Relaxed structures: amorphous Hf61Y33Si6 oxide

A learned potential made each cell by melting and quenching, and DFT then relaxed it at 0 K.

A cell of the glass, with its volume free (Hf22O66Si2Y12), relaxed in r2SCAN+rVV10:
102
Lattice="11.0418 0 0 0 11.0418 0 0 0 11.0418" pbc="T T T"
O 5.183 0.082 0.004
Hf 1.859 0.07 0.383
O 7.448 1.52 0.416
O 5.648 8.482 0.569
O 0.229 3.579 0.711
O 0.526 9.311 1.027
O 7.084 6.317 1.115
O 3.247 9.723 1.11
O 9.815 5.974 1.291
O 4.807 2.767 1.522
Y 2.355 3.251 1.468
Y 6.853 4.013 1.54
Y 2.164 7.397 1.478
O 9.665 0.528 1.551
O 8.451 8.541 1.621
O 4.277 6.258 1.84
O 8.858 3.171 1.908
Hf 5.049 9.95 1.952
O 1.685 0.841 2.211
Hf 9.957 9.724 2.339
Hf 10.487 4.405 2.394
O 1.496 5.361 2.513
O 6.154 0.455 2.568
Hf 8.076 1.228 2.65
Hf 8.453 6.777 2.79
O 10.289 7.775 3.214
O 2.042 8.504 3.313
Hf 4.859 1.949 3.417
O 5.213 8.611 3.409
O 6.687 2.777 3.531
O 3.266 3.252 3.526
O 6.688 5.507 3.515
O 8.373 10.436 3.469
Hf 5.067 6.615 3.596
O 0.532 3.285 3.695
O 3.994 10.969 3.686
O 9.259 5.208 3.801
Hf 1.938 10.629 3.773
O 11.017 10.146 4.005
O 9.05 1.922 4.298
Hf 2.077 4.632 4.375
O 7.866 7.769 4.53
Hf 0.575 7.986 4.684
O 3.731 5.784 4.845
O 1.653 1.054 5.098
Y 7.943 3.937 5.095
Hf 10.799 2.106 5.197
O 0.83 6.08 5.232
O 4.609 2.011 5.5
Y 4.904 9.785 5.488
Y 8.68 10.159 5.521
O 2.075 9.291 5.646
O 5.587 7.597 5.708
Si 7.193 7.315 5.929
O 10.176 8.459 6.016
O 6.618 11.017 6.091
O 1.708 3.481 6.153
O 9.938 3.583 6.174
O 10.085 0.547 6.37
O 7.332 5.799 6.47
Hf 2.842 1.819 6.643
O 6.976 3.183 7.036
Y 4.15 6.47 7.023
O 7.747 8.401 7.033
O 3.87 11.027 7
Hf 5.852 1.593 7.138
Y 0.277 4.961 7.152
O 2.171 6.072 7.621
Hf 2.267 9.723 7.574
O 1.494 0.671 7.779
Hf 9.579 8.015 7.835
O 3.931 8.566 7.812
O 4.152 2.484 8.053
O 9.597 6.013 8.243
O 0.668 8.456 8.168
Hf 10.553 0.574 8.313
Y 7.407 4.804 8.662
O 9.666 9.844 8.702
O 9.591 2.08 8.882
O 4.463 5.599 8.912
O 6.318 1.204 9.097
O 0.678 4.686 9.321
Hf 2.394 5.771 9.575
O 6.661 6.87 9.594
O 2.225 9.786 9.74
Y 4.338 9.206 9.958
O 9.507 7.735 10.092
Hf 0.164 9.01 10.08
Y 4.558 2.613 10.246
O 0.131 0.163 10.3
O 8.786 4.326 10.28
Hf 10.248 5.655 10.341
O 7.414 10.038 10.281
Si 6.701 0.433 10.489
O 6.049 4.268 10.521
O 0.945 6.996 10.605
O 3.48 7.293 10.566
O 2.653 1.743 10.847
O 3.28 4.523 10.913
Hf 5.158 6.1 10.894
Hf 7.568 8.114 10.932
Y 9.69 2.214 11.014

A cell of the glass, with its volume free (Hf22O66Si2Y12), relaxed in r2SCAN+rVV10:
102
Lattice="10.9766 0 0 0 10.9766 0 0 0 10.9766" pbc="T T T"
Hf 6.367 1.755 0.022
O 10.414 1.333 0.086
Y 1.304 3.202 0.298
O 0.54 5.398 0.333
O 8.735 9.626 0.261
O 6.055 10.706 0.363
O 0.762 8.484 0.503
O 4.37 5.887 0.803
O 6.373 3.713 0.937
O 4.67 1.857 1.204
O 1.965 0.033 1.26
Hf 3.973 0.007 1.27
O 8.014 1.757 1.327
Hf 7.115 9.276 1.538
Hf 4.423 3.843 1.671
Hf 8.278 3.881 1.715
Y 10.173 6.741 1.823
O 10.382 3.453 1.957
O 3.813 9.099 2.052
O 10.707 10.352 2.146
Hf 9.949 1.326 2.167
O 2.214 7.099 2.214
Hf 1.64 9.271 2.224
O 2.418 3.679 2.307
O 8.303 5.661 2.536
Hf 4.286 6.98 2.528
O 8.528 8.355 2.697
O 6.023 7.92 2.771
O 6.252 10.571 2.961
O 4.89 5.171 3.224
O 0.562 1.762 3.303
O 0.176 8.163 3.307
O 3.584 0.519 3.428
O 8.765 0.193 3.469
O 5.385 2.636 3.644
O 8.343 2.881 3.664
Hf 0.904 3.858 3.664
O 0.013 5.68 3.727
Hf 7.122 1.244 3.979
Hf 9.748 9.444 3.96
Y 7.42 6.84 4.185
O 2.177 9.435 4.224
Hf 1.656 7.058 4.33
Y 4.615 9.528 4.293
Si 4.349 1.599 4.355
O 3.715 7.366 4.377
O 2.232 5.145 4.741
Y 1.568 0.61 4.781
O 3.188 2.409 5.103
Y 4.229 4.448 5.243
O 5.365 0.681 5.257
O 9.069 7.965 5.285
O 10.72 10.449 5.392
O 0.311 3.086 5.493
O 5.932 8.488 5.729
O 8.421 5.28 5.799
O 7.793 1.351 5.87
Y 9.114 3.093 5.888
O 5.866 5.954 5.892
O 0.875 7.287 6.202
Hf 9.901 6.509 6.439
Si 5.303 7.335 6.649
O 1.522 1.018 6.922
O 3.711 7.218 6.937
O 5.487 3.603 7.036
O 2.744 4.231 7.202
O 0.092 5.022 7.314
Y 6.392 0.813 7.538
Hf 0.989 3.012 7.502
Hf 2.097 6.152 7.544
Y 10.684 10.746 7.526
Hf 6.857 4.958 7.559
O 10.124 1.877 7.734
O 4.632 10.527 7.674
O 8.378 3.762 8.003
O 6.066 7.084 8.128
O 8.992 6.751 8.196
O 7.291 9.782 8.507
Y 2.929 0.498 8.614
Hf 4.055 3.672 8.885
O 2.332 2.525 9.001
O 3.455 5.676 9.143
O 0.941 6.757 9.05
O 10.037 9.331 9.061
O 5.1 1.912 9.263
O 5.94 4.723 9.342
O 0.996 10.799 9.322
O 7.657 1.426 9.443
O 0.118 3.617 9.374
Hf 9.282 2.53 9.525
Hf 8.368 8.407 9.529
Y 5.296 9.516 9.484
Hf 10.29 5.581 9.618
O 3.935 7.947 10.046
Hf 5.256 6.487 10.082
O 3.681 10.612 10.367
O 8.929 4.138 10.709
O 9.304 6.909 10.749
O 6.605 7.976 10.803
Hf 10.809 10.173 10.809
O 3.435 3.737 10.867
Y 2.204 6.825 10.858

A cell of the glass, with its volume free (Hf22O66Si2Y12), relaxed in r2SCAN+rVV10:
102
Lattice="10.9484 0 0 0 10.9484 0 0 0 10.9484" pbc="T T T"
O 10.494 0.437 0.03
O 8.185 2.663 0.077
Y 1.204 6.358 0.054
O 0.628 9.09 0.083
Hf 9.459 9.526 0.172
O 9.978 5.925 0.299
Hf 1.576 0.234 0.429
O 6.976 5.428 0.498
Y 4.747 5.682 0.611
O 5.655 0.297 0.773
O 2.824 1.758 1.008
O 10.923 2.909 1.029
O 5.131 3.587 1.166
O 2.423 4.338 1.41
O 8.383 10.844 1.406
O 2.957 9.576 1.465
Hf 7.148 3.676 1.593
Hf 9.818 1.414 1.869
O 9.68 8.486 1.912
O 8.998 4.417 2.007
O 6.153 9.05 2.138
Hf 9.438 6.498 2.2
O 0.527 0.214 2.298
O 0.575 6.526 2.268
O 4.682 6.751 2.426
Hf 6.626 0.254 2.491
Hf 3.699 2.897 2.492
O 7.827 1.994 2.613
Hf 4.154 8.71 2.829
Y 0.638 4.226 2.857
Y 0.848 8.922 2.917
O 7.693 7.075 3.214
O 5.078 1.672 3.291
O 6.691 4.469 3.472
Si 6.913 8.435 3.502
O 10.299 2.489 3.61
O 3.916 4.579 3.749
O 2.157 2.849 3.902
O 2.735 8.02 3.929
O 7.571 9.849 3.965
O 4.591 10.284 4.037
O 9.797 5.563 4.103
Hf 5.438 5.812 4.174
Y 8.429 3.487 4.501
O 5.684 7.909 4.513
O 10.923 7.925 4.76
O 1.502 10.193 4.781
O 9.987 0.015 4.961
Y 0.773 1.425 4.965
O 7.086 1.443 5.029
O 1.172 5.364 5.047
Si 10.79 6.349 5.144
Hf 5.125 0.914 5.256
Hf 2.892 4.265 5.552
Y 3.348 9.104 5.742
Hf 8.194 10.87 5.791
O 4.673 5.369 6.046
O 4.32 2.679 6.104
Hf 0.115 9.603 6.154
O 9.757 3.587 6.28
O 6.258 10.267 6.313
O 7.052 4.009 6.383
O 3.746 0.122 6.51
O 1.647 2.947 6.587
O 9.006 9.104 6.603
O 10.257 6.364 6.694
O 0.735 0.425 7.082
O 1.713 8.614 7.076
O 8.62 1.187 7.332
O 2.535 5.332 7.401
O 4.488 8.067 7.448
Hf 5.37 3.746 7.522
Hf 8.391 3.233 7.703
Y 0.404 4.544 7.657
Hf 6.188 8.973 7.764
Y 2.686 1.353 7.887
O 7.446 7.4 7.879
Hf 9.501 7.71 8.124
O 10.56 9.443 8.441
O 6.583 2.564 8.54
Hf 3.804 6.396 8.482
Y 10.27 0.773 8.774
O 5.541 5.37 8.757
O 10.032 2.934 8.908
O 3.781 2.959 8.942
O 8.577 4.993 8.981
O 0.343 7.037 9.034
Hf 1.458 8.818 9.063
O 5.652 10.304 9.085
O 8.456 10.545 9.623
O 1.43 1.669 9.748
Hf 7.237 6.401 9.708
O 2.654 10.405 9.671
O 0.794 4.42 9.931
O 2.928 7.709 9.87
Y 6.909 0.952 10.036
O 3.185 5.294 10.131
O 8.678 7.863 10.065
O 5.55 7.522 10.175
Hf 2.439 3.306 10.484
Y 4.481 9.457 10.644
Hf 9.769 4.012 10.677

A cell of the glass, with its volume free (Hf22O66Si2Y12), relaxed in r2SCAN+rVV10:
102
Lattice="10.8898 0 0 0 10.8898 0 0 0 10.8898" pbc="T T T"
O 0.964 4.947 0.07
O 6.115 0.283 0.225
O 8.424 8.392 0.153
O 8.581 0.409 0.296
Y 10.226 1.977 0.369
O 3.132 7.006 0.542
O 4.178 9.512 0.471
O 9.441 5.819 0.602
Si 0.131 6.239 0.563
Hf 9.623 9.703 0.971
O 6.146 4.836 1.428
O 5.291 2.249 1.466
O 3.612 4.399 1.54
Y 1.925 8.618 1.491
O 8.326 2.657 1.562
Hf 4.783 6.384 1.603
O 6.038 7.887 1.599
Hf 4.189 0.484 1.755
Hf 7.177 1.023 1.865
O 0.966 2.717 1.897
O 0.832 6.478 2.023
Hf 1.732 4.519 2.092
Y 8.248 4.725 2.217
O 2.303 10.69 2.237
O 10.402 0.592 2.369
O 10.619 8.891 2.585
O 8.143 10.116 2.658
O 5.548 10.508 2.806
Hf 1.278 1.186 3.164
Y 5.186 3.658 3.329
O 2.837 8.344 3.345
O 3.383 1.815 3.398
O 10.138 4.753 3.498
O 4.628 6.002 3.54
O 8.106 6.879 3.622
Y 6.626 8.666 3.584
O 6.729 1.824 3.777
Y 10.353 7.034 3.799
O 7.05 4.466 4.028
O 1.868 4.658 4.032
Hf 9.718 10.287 4.018
O 0.71 10.613 4.764
O 1.096 2.211 5.048
O 1.275 7.222 5.148
Hf 2.32 9.031 5.129
O 9.202 0.938 5.242
Hf 0.081 4.1 5.281
Hf 7.86 5.654 5.341
Y 3.298 5.908 5.339
O 9.275 8.861 5.291
O 4.269 3.763 5.364
Hf 3.359 1.881 5.478
Hf 7.128 1.237 5.596
O 6.867 10.09 5.596
O 3.26 10.774 5.683
O 9.83 6.266 5.793
O 8.987 4.018 5.893
O 3.937 8.148 5.917
O 5.209 1.46 6.34
O 7.021 7.374 6.38
Hf 10.834 1.057 6.57
O 1.314 5.049 6.563
O 6.769 4.814 6.964
Hf 0.429 6.909 7.025
Y 4.92 9.876 6.964
O 1.285 8.795 7.077
Hf 8.214 9.084 7.125
O 10.65 2.901 7.235
O 7.605 2.194 7.307
O 2.808 2.59 7.29
Y 4.971 3.513 7.546
O 4.296 5.749 7.66
O 9.699 10.575 7.672
O 1.265 0.413 7.985
Hf 8.638 3.881 7.962
Hf 6.211 6.453 8.104
O 9.911 8.088 8.178
O 6.908 10.269 8.195
O 10.118 5.456 8.457
O 1.723 6.497 8.615
Y 1.121 4.307 8.712
Hf 0.423 9.604 8.733
O 4.014 10.878 8.74
O 7.487 7.919 8.803
O 4.919 8.201 8.788
Hf 2.544 1.672 9.08
O 7.673 5.427 9.184
Y 7.409 1.204 9.346
O 6.066 2.934 9.437
Hf 3.444 6.967 9.41
O 9.03 2.721 9.534
O 3.472 3.473 9.573
Hf 9.012 6.871 9.661
O 2.324 9.046 9.691
O 0.934 2.415 9.812
Si 3.439 10.164 10.081
O 5.031 5.809 10.189
Y 6.338 9.034 10.534
O 0.109 10.403 10.608
O 0.088 7.657 10.669
O 2.981 0.694 10.82
Hf 5.027 3.773 10.881

A cell of the glass, with its volume free (Hf22O66Si2Y12), relaxed in r2SCAN+rVV10:
102
Lattice="10.9376 0 0 0 10.9376 0 0 0 10.9376" pbc="T T T"
O 6.152 9.443 0.13
O 3.24 9.983 0.215
Hf 5.282 5.689 0.299
Y 1.42 1.071 0.42
O 5.917 3.566 0.648
O 3.579 1.755 0.744
O 3.587 4.399 0.709
Hf 10.779 9.001 0.869
Hf 4.763 0.07 1.021
Hf 8.925 6.058 1.013
O 1.472 7.918 0.988
O 8.603 9.88 1.233
O 0.455 2.997 1.263
Y 1.633 5.431 1.343
O 9.02 1.556 1.388
O 8.626 4.076 1.524
Hf 3.429 8.131 1.623
O 6.616 0.934 1.827
O 5.368 7.083 1.811
Hf 6.826 8.472 1.888
O 0.615 10.655 1.909
Hf 7.154 2.903 2.134
Hf 4.085 3.144 2.248
O 10.554 5.716 2.371
O 5.004 9.542 2.423
O 7.939 6.777 2.627
O 2.949 6.498 2.724
O 10.378 8.427 2.827
Hf 8.486 0.201 3.025
Y 10.238 3.508 3.146
O 3.856 1.302 3.165
O 2.547 3.943 3.215
O 5.757 3.858 3.209
O 2.568 9.122 3.269
O 7.637 9.31 3.494
O 8.298 2.393 3.794
Hf 0.76 9.769 3.759
O 10.052 0.097 4.244
Hf 10.105 6.932 4.167
Hf 3.107 5.606 4.515
Y 4.006 10.26 4.454
O 7.289 0.348 4.693
O 9.38 5.028 4.696
Y 7.05 5.689 4.718
O 0.327 2.639 4.785
O 4.918 6.441 4.791
Y 2.508 2.237 4.895
O 1.629 0.173 5.014
O 1.115 6.07 4.952
O 8.433 7.541 5.25
O 0.217 8.414 5.294
O 5.628 9.125 5.358
O 3.533 3.956 5.569
Hf 7.623 9.417 5.631
Hf 7.638 1.973 5.838
O 4.226 1.059 5.854
O 6.738 3.708 5.861
Hf 10.836 0.814 6.092
O 3.063 8.792 6.236
Y 10.542 4.217 6.45
Hf 1.536 7.483 6.542
O 9.406 2.239 6.623
Hf 4.9 7.759 6.628
O 9.172 10.437 6.665
O 3.335 6.308 6.803
O 6.295 6.188 6.878
Y 4.981 4.407 7.032
O 6.63 0.584 7.108
O 1.226 2.323 7.063
Si 5.054 0.993 7.213
O 0.87 5.688 7.539
O 6.88 8.644 7.518
O 0.642 10.579 7.59
O 9.221 5.319 7.842
O 5.082 2.433 7.922
O 4.442 10.739 8.134
O 9.574 7.891 8.262
Y 7.632 6.632 8.467
O 1.42 7.916 8.537
Hf 9.884 9.795 8.467
Si 1.692 2.465 8.612
O 4.6 8.253 8.643
O 2.736 3.705 8.764
Y 2.481 9.859 8.831
Hf 5.996 9.742 9.009
Y 2.878 6.001 9.057
Hf 10.634 6.29 9.077
O 2.476 1.192 9.285
O 5.067 5.066 9.274
O 8.09 10.183 9.352
O 0.359 2.52 9.573
O 8.42 2.017 9.868
Y 4.498 2.81 9.957
O 5.781 0.771 10.245
O 1.156 5.588 10.236
O 0.148 10.238 10.175
O 9.552 4.95 10.307
Hf 9.784 3.054 10.82
O 7.183 6.476 10.806
Hf 7.774 0.478 10.913
O 3.692 6.89 10.893
O 9.864 7.463 10.853

A cell of the glass, with its volume free (Hf22O66Si2Y12), relaxed in r2SCAN+rVV10:
102
Lattice="10.9677 0 0 0 10.9677 0 0 0 10.9677" pbc="T T T"
O 5.385 10.288 0.067
O 0.036 0.514 0.337
Hf 1.447 9.88 0.365
O 2.756 7.472 0.92
O 5.543 4.709 1.081
Hf 6.836 0.359 1.342
O 3.62 1.841 1.304
O 8.268 1.999 1.532
Y 9.476 8.17 1.468
Hf 4.468 8.679 1.47
O 3.109 10.185 1.488
O 10.667 6.293 1.561
O 0.475 2.837 1.747
Hf 10.044 4.407 1.892
O 8.531 10.309 2.031
O 0.517 9.165 2.101
Hf 4.529 3.526 2.249
O 2.741 4.463 2.507
Y 10.105 0.878 2.578
O 5.834 1.76 2.612
O 8.175 4.683 2.558
O 5.629 10.16 2.599
Y 1.655 6.428 2.658
O 7.951 7.705 2.914
O 4.821 7.44 3.025
Hf 3.936 0.523 3.207
O 1.519 0.789 3.348
Hf 7.494 2.873 3.393
Hf 1.498 3.004 3.54
O 9.678 2.886 3.555
O 0.385 4.825 3.556
O 5.857 4.037 3.74
Y 6.709 6.073 3.652
O 3.25 9.607 3.905
O 3.44 2.495 3.964
Y 7.808 9.581 3.992
Hf 1.177 9.717 3.982
O 7.92 0.892 4.212
O 10.235 10.307 4.334
O 1.056 7.649 4.385
Hf 4.31 8.157 4.93
O 4.623 0.626 5.21
Y 10.017 4.501 5.328
O 6.113 9.119 5.328
O 0.863 2.952 5.46
O 7.888 2.98 5.518
O 3.155 6.535 5.503
O 8.126 5.719 5.567
O 5.602 6.653 5.601
Si 8.13 1.383 5.771
O 8.762 8.759 5.757
O 1.204 9.641 6.046
Y 3.76 2.481 6.184
O 9.617 0.98 6.299
Hf 1.364 7.183 6.407
Hf 10.18 9.862 6.518
O 3.819 9.213 6.626
O 5.298 4.008 6.709
Y 7.293 7.549 6.712
O 7.074 0.738 6.772
Hf 5.443 10.494 6.764
O 0.414 5.542 6.874
O 2.163 1.331 7.086
Hf 4.405 5.77 7.107
Hf 0.274 1.982 7.208
Y 7.42 4.355 7.304
O 9.741 3.595 7.358
O 10.876 8.149 7.492
O 2.937 4.217 7.577
O 2.727 7.007 7.943
Y 2.374 10.321 7.97
O 6.165 6.206 8.087
O 6.23 9.074 8.071
O 0.106 0.039 8.171
O 4.504 0.451 8.342
O 9.012 5.975 8.426
O 8.878 9.448 8.425
Hf 10.678 4.724 8.834
O 0.613 2.845 8.954
Hf 9.767 7.706 9.131
Si 3.108 4.214 9.178
O 9.005 1.688 9.274
O 7.099 4.02 9.438
O 4.079 5.511 9.491
O 0.367 6.575 9.664
O 2.113 8.867 9.727
Hf 9.712 10.865 9.728
O 3.603 2.83 9.781
Hf 2.347 6.877 9.928
Hf 6.751 9.092 9.928
O 1.8 4.697 10.051
O 2.409 0.413 10.159
Hf 4.396 1.03 10.298
Y 6.213 5.803 10.333
Hf 8.051 2.757 10.534
O 8.087 7.633 10.5
O 10.501 9.054 10.568
O 7.884 10.589 10.61
O 6.239 1.754 10.822
O 9.695 4.09 10.793
Y 1.501 2.311 10.88
O 5.43 7.811 10.893
